Relaxed crystal structures

LuFe2Si2 (I4/mmm), relaxed in PBEsol:
{"group": "I4/mmm", "cell": {"a": 3.86, "c": 9.399}, "sites": [["Lu", "2a", 0, 0, 0], ["Fe", "4d", 0, 0.5, 0.25], ["Si", "4e", 0, 0, 0.3696]]}

LuCo2Si2 (I4/mmm), relaxed in PBEsol:
{"group": "I4/mmm", "cell": {"a": 3.785, "c": 9.589}, "sites": [["Lu", "2a", 0, 0, 0], ["Co", "4d", 0, 0.5, 0.25], ["Si", "4e", 0, 0, 0.3738]]}

CaNi2Si2 (I4/mmm), relaxed in PBEsol:
{"group": "I4/mmm", "cell": {"a": 3.939, "c": 9.597}, "sites": [["Ca", "2a", 0, 0, 0], ["Ni", "4d", 0, 0.5, 0.25], ["Si", "4e", 0, 0, 0.3699]]}
